Relaxed surfaces of Zn3Ni20B6 (Fm-3m)

Miller indices refer to the conventional cell with roughly a = 10.5 Å. A slab's termination, or an adsorbate's site, needn't be the most stable one. Unless it was free, the lattice is the bulk crystal's, which may come from another functional.

A (111) slab (12 B, 40 Ni and 6 Zn atoms), relaxed in r2SCAN with the first 23 atoms held:
58
Lattice="7.348 0 0 -3.674 6.3636 0 0 0 25.0851" pbc="T T F"
Ni 1.955 1.129 10.692
Ni 5.393 1.129 10.692
Ni 3.674 4.106 10.692
Ni 0 2.808 10.962
Ni -1.242 4.959 10.962
Ni 1.242 4.959 10.962
B 3.674 0.211 11.34
B 2.02 3.076 11.34
B 5.328 3.076 11.34
Zn 0 0 11.49
Ni 3.674 2.121 12.095
Ni 2.432 0.03 12.99
Ni 4.916 0.03 12.99
Ni 1.242 2.091 12.99
Ni 6.106 2.091 12.99
Zn 0 4.242 12.99
Ni 2.484 4.242 12.99
Ni 4.864 4.242 12.99
Ni 0 0 13.884
Zn 3.674 2.121 14.49
B 0 1.91 14.639
B -2.02 5.409 14.639
B 2.02 5.409 14.639
Zn 0 0 6.754
Ni 2.462 0.011 7.099
Ni 4.886 0.011 7.099
Ni 1.24 2.127 7.099
Ni 6.108 2.127 7.099
Ni 2.452 4.226 7.099
Ni 4.896 4.226 7.099
Ni 3.674 2.121 7.821
Zn 0 4.242 7.923
B 2.046 1.181 8.656
B 5.302 1.181 8.656
B 3.674 4.001 8.656
Ni 0 1.415 9.031
Ni -2.449 5.656 9.031
Ni 2.449 5.656 9.031
Ni 3.674 0.052 9.285
Ni 1.882 3.156 9.285
Ni 5.466 3.156 9.285
Ni -1.264 3.513 15.023
Ni 1.264 3.513 15.023
Ni 0 5.702 15.023
Ni 1.733 1 15.287
Ni 5.615 1 15.287
Ni 3.674 4.363 15.287
Ni 0 1.98 16.679
Ni -1.959 5.374 16.679
Ni 1.959 5.374 16.679
Ni 3.674 0.704 17.019
Ni 2.447 2.83 17.019
Ni 4.901 2.83 17.019
Zn 0 4.242 17.242
B 1.634 0.943 17.299
B 5.714 0.943 17.299
B 3.674 4.477 17.299
Ni 0 0 18.006

A (110) slab (18 B, 60 Ni and 9 Zn atoms), relaxed in r2SCAN with the first 29 atoms held:
87
Lattice="7.348 0 0 0 10.3916 0 0 0 23.8119" pbc="T T F"
Ni 1.242 1.756 10.716
Ni 6.106 1.756 10.716
Ni 3.674 5.196 10.664
Ni 1.242 8.635 10.716
Ni 6.106 8.635 10.716
B 1.654 5.196 11.128
B 5.694 5.196 11.128
Ni 0 3.98 11.193
Ni 0 6.412 11.193
Ni 3.674 1.216 11.429
Ni 3.674 9.176 11.429
B 2.02 0 11.494
B 5.328 0 11.494
Ni 2.432 3.439 11.906
Ni 4.916 3.439 11.906
Ni 2.432 6.952 11.906
Ni 4.916 6.952 11.906
Ni 0 0 11.958
Ni 1.955 1.216 13.148
Ni 5.393 1.216 13.148
B 3.674 2.339 13.148
Zn 0 2.598 13.148
Ni 1.19 5.196 13.148
Zn 3.674 5.196 13.148
Ni 6.158 5.196 13.148
Zn 0 7.794 13.148
B 3.674 8.053 13.148
Ni 1.955 9.176 13.148
Ni 5.393 9.176 13.148
Ni 0 0 7.099
Ni 2.476 3.475 7.246
Ni 4.872 3.475 7.246
Ni 2.476 6.916 7.246
Ni 4.872 6.916 7.246
B 2.038 0 7.502
B 5.31 0 7.502
Ni 3.674 1.21 7.532
Ni 3.674 9.182 7.532
Ni 0 3.938 7.73
Ni 0 6.454 7.73
B 1.612 5.196 7.804
B 5.736 5.196 7.804
Ni 1.259 1.735 8.186
Ni 6.089 1.735 8.186
Ni 1.259 8.657 8.186
Ni 6.089 8.657 8.186
Ni 3.674 5.196 8.259
B 0 2.852 9.449
B 0 7.54 9.449
Zn 0 0 9.502
Ni 2.49 0 9.487
Ni 4.858 0 9.487
Zn 3.674 2.593 9.488
Ni 1.711 3.977 9.488
Ni 5.637 3.977 9.488
Ni 1.711 6.414 9.488
Ni 5.637 6.414 9.488
Zn 3.674 7.799 9.488
Ni 0 0 14.367
Ni 2.429 3.431 14.398
Ni 4.919 3.431 14.398
Ni 2.429 6.961 14.398
Ni 4.919 6.961 14.398
B 2.014 0 14.78
B 5.334 0 14.78
Ni 3.674 1.21 14.83
Ni 3.674 9.181 14.83
Ni 0 3.996 15.03
Ni 0 6.395 15.03
B 1.676 5.196 15.18
B 5.672 5.196 15.18
Ni 1.242 1.757 15.696
Ni 6.106 1.757 15.696
Ni 1.242 8.634 15.696
Ni 6.106 8.634 15.696
Ni 3.674 5.196 15.794
Ni 2.497 0 16.685
Ni 4.851 0 16.685
Zn 3.674 2.655 16.658
B 0 2.916 16.675
B 0 7.476 16.675
Zn 3.674 7.736 16.658
Ni 1.643 3.98 16.775
Ni 5.705 3.98 16.775
Ni 1.643 6.411 16.775
Ni 5.705 6.411 16.775
Zn 0 0 16.914

A (100) slab (12 B, 40 Ni and 6 Zn atoms), relaxed in r2SCAN:
58
Lattice="7.348 0 0 0 7.348 0 0 0 24.3716" pbc="T T F"
Zn 3.674 0 7.213
B 0 0 7.577
Ni 2.436 2.368 7.895
Ni 4.912 2.368 7.895
Ni 2.436 4.98 7.895
Ni 4.912 4.98 7.895
Ni 0 1.795 8.323
Ni 0 5.553 8.323
Ni 1.689 0 8.381
Ni 5.659 0 8.381
Ni 3.674 1.18 9.606
B 1.645 1.667 9.574
B 5.703 1.667 9.574
Ni 1.182 3.674 9.562
Zn 3.674 3.674 9.551
Ni 6.166 3.674 9.562
B 1.645 5.681 9.574
B 5.703 5.681 9.574
Ni 3.674 6.168 9.606
Ni 1.731 0 10.822
Ni 5.617 0 10.822
Ni 0 1.724 10.798
Ni 0 5.624 10.798
Ni 2.429 2.433 11.343
Ni 4.919 2.433 11.343
Ni 2.429 4.915 11.343
Ni 4.919 4.915 11.343
B 0 0 11.923
Zn 3.674 0 12.202
Zn 0 3.674 12.17
B 3.674 3.674 12.449
Ni 1.245 1.241 13.029
Ni 6.103 1.241 13.029
Ni 1.245 6.107 13.029
Ni 6.103 6.107 13.029
Ni 1.943 3.674 13.549
Ni 5.405 3.674 13.549
Ni 3.674 1.95 13.574
Ni 3.674 5.398 13.574
Zn 0 0 14.82
Ni 2.492 0 14.809
Ni 4.856 0 14.809
B 2.029 2.007 14.798
B 5.32 2.007 14.798
Ni 0 2.494 14.765
Ni 0 4.854 14.765
B 2.029 5.341 14.798
B 5.32 5.341 14.798
Ni 3.674 1.879 16.049
Ni 1.985 3.674 15.99
Ni 5.363 3.674 15.99
Ni 3.674 5.469 16.049
Ni 1.238 1.306 16.477
Ni 6.11 1.306 16.477
Ni 1.238 6.042 16.477
Ni 6.11 6.042 16.477
B 3.674 3.674 16.795
Zn 0 3.674 17.159

A (311) slab (24 B, 80 Ni and 12 Zn atoms), relaxed in r2SCAN with the first 49 atoms held:
116
Lattice="7.348 0 0 -3.674 12.1853 0 0 0 27.6108" pbc="T T F"
B 0 1.218 11.221
Zn 3.674 1.108 11.456
B -1.654 7.366 11.534
B 1.654 7.366 11.534
Ni 2.432 3.666 11.731
Ni 4.916 3.666 11.731
Ni 3.674 7.786 11.731
Ni -2.432 11.811 11.687
Ni 2.432 11.811 11.687
Ni 0 10.936 11.872
Ni 0 6.789 12.605
Ni 1.242 1.872 12.746
Ni 6.106 1.872 12.746
Ni 3.674 9.939 12.746
Ni 2.432 5.913 12.79
Ni 4.916 5.913 12.79
B -1.654 10.358 12.944
B 1.654 10.358 12.944
Zn 0 4.431 13.022
B 3.674 4.321 13.256
Ni -1.719 8.344 13.338
Ni 1.719 8.344 13.338
Ni 3.674 2.287 13.539
Zn 0 0 13.805
Ni 2.484 0 13.805
Ni 4.864 0 13.805
Ni 0 9.899 14.072
Ni 1.955 3.842 14.272
Ni 5.393 3.842 14.272
B 0 7.865 14.354
Zn 3.674 7.754 14.589
B 2.02 1.827 14.667
B 5.328 1.827 14.667
Ni -1.242 6.272 14.82
Ni 1.242 6.272 14.82
Ni 0 2.247 14.865
Ni -2.432 10.313 14.865
Ni 2.432 10.313 14.865
Ni 3.674 5.397 15.005
Ni 3.674 1.25 15.739
Ni 1.242 0.374 15.924
Ni 6.106 0.374 15.924
Ni 0 4.4 15.879
Ni -1.242 8.519 15.879
Ni 1.242 8.519 15.879
B 2.02 4.819 16.077
B 5.328 4.819 16.077
Zn 0 11.078 16.155
B 3.674 10.967 16.39
Ni 0 1.075 7.424
B 0 2.932 7.394
Ni 1.817 2.7 8.037
Ni 5.531 2.7 8.037
B 1.646 0.72 8.457
B 5.703 0.72 8.457
Zn 0 6.705 8.464
Ni 2.385 5.133 8.614
Ni 4.964 5.133 8.613
Ni 3.674 1.063 8.67
Ni 0 4.308 8.697
Ni -1.19 9.165 8.723
Ni 1.19 9.165 8.723
Ni 0 0.008 9.549
Ni 3.674 3.269 9.604
Ni 2.419 7.397 9.635
Ni 4.929 7.396 9.635
Zn 3.674 9.702 9.59
Ni -1.286 11.43 9.568
Ni 1.285 11.43 9.568
B 1.659 3.716 9.793
B 5.689 3.716 9.793
B 0 9.895 10.115
Ni 1.72 1.675 10.228
Ni 5.628 1.675 10.228
Ni 0 7.868 10.482
Ni -1.179 5.548 10.675
Ni 1.179 5.548 10.675
Zn 3.674 5.533 10.652
Ni 0 3.253 10.938
Ni -1.781 9.412 11.133
Ni 1.78 9.412 11.133
Ni 1.86 2.772 16.501
Ni 5.488 2.772 16.501
Ni 3.674 8.936 16.671
Ni 2.496 6.643 16.932
Ni 4.852 6.643 16.933
Zn 0 6.647 16.967
Ni 3.674 4.31 17.128
Ni -1.958 10.518 17.403
Ni 1.958 10.518 17.403
B 3.674 2.335 17.46
B -2.014 8.474 17.824
B 2.014 8.474 17.824
Ni 2.454 0.74 17.935
Ni 4.894 0.74 17.935
Ni -1.276 4.794 17.988
Ni 1.276 4.794 17.988
Ni 0 8.923 18.012
Ni 0 0.018 18.052
Zn 0 2.604 18.258
Ni 3.674 7.876 18.913
Ni 2.477 2.983 18.953
Ni 4.871 2.984 18.953
Ni -1.289 7.057 18.999
Ni 1.289 7.057 18.999
Ni 0 11.108 18.999
Zn 3.674 5.473 19.144
B -2.005 11.488 19.223
B 2.004 11.488 19.223
Ni -1.877 9.487 19.588
Ni 1.877 9.487 19.588
Ni 1.22 1.082 19.922
Ni 6.128 1.082 19.922
Zn 3.674 1.181 20.133
B 3.674 9.254 20.219
Ni 3.674 11.155 20.245
